K2CAs2 (I4/mmm)

This crystal was built from K2CN2 (I4/mmm; itself a constructed crystal) by replacing N by As.

We optimised the atoms and lattice with plane-wave r2SCAN in VASP, keeping the symmetry. We then ran the hybrid DD-r2SCANH (VASP) on the result. For comparison we relaxed it with PBEsol (Quantum ESPRESSO).

Computing times, on virtual CPUs of a shared Intel Xeon server
Method | k-points | One run
r2SCAN (VASP) | 6×6×6 | not given
r2SCAN (GPAW) | 6×6×6 | 3.1 min on 6 CPUs
PBEsol (Quantum ESPRESSO) | 6×6×6 | not given
rSCAN (VASP) | 6×6×6 | not given
v2-sregTM (VASP) | 6×6×6 | not given
DD-r2SCANH (VASP) | 3×3×3 | not given
One run is the wall time to compute the 5-atom cell from scratch, at fixed geometry with those k-points, plus any analysis of its bands, orbitals and charges, which differs between methods. One run of DD-r2SCANH (VASP) leaves out the run for its permittivity.

The cell's proportions changed by 35% as it relaxed. A machine-learned potential finds that this structure, once disturbed, distorts and gains at least 91 meV per atom. The DD-r2SCANH k-mesh misses a band edge, which was reached by a step of 0.28 eV along the r2SCAN bands. The formation energy's elemental references include diamond-cubic C. DD-r2SCANH is a dielectric-dependent global hybrid on r2SCAN, whose share of exact exchange is 1/ε∞. By the cell's electronic permittivity in PBEsol, 1/ε∞ is 24.2%.

data_K2CAs2
_symmetry_space_group_name_H-M 'I4/mmm'
_symmetry_Int_Tables_number 139
_cell_length_a 6.678
_cell_length_b 6.678
_cell_length_c 8.455
_cell_angle_alpha 90
_cell_angle_beta 90
_cell_angle_gamma 90
loop_
_atom_site_label
_atom_site_fract_x
_atom_site_fract_y
_atom_site_fract_z
C1 0 0 0
As1 0 0 0.2095
K1 0 0.5 0.25

K has 4 As at 3.36 Å.

Property | r2SCAN | DD-r2SCANH | PBEsol
Band gap (eV) | 1.51 | 2.66 | 1.23
Formation energy (eV/atom) | −0.008 | n/a | 0.196
Volume per atom (Å³) | 37.70 | n/a | 37.65
Harmonic-mean electron mass (m_e) | 0.979 | n/a | n/a
Harmonic-mean hole mass (m_e) | 0.67 | n/a | n/a

In r2SCAN the gap is indirect; the valence edge is mainly As p; the conduction edge is mainly C p. Local-orbital PBEsol+D3 in the program SIESTA has no result, as it relaxes the crystal to another structure. The hybrid HSE06 in the program VASP has no result, as it relaxes the crystal to another structure.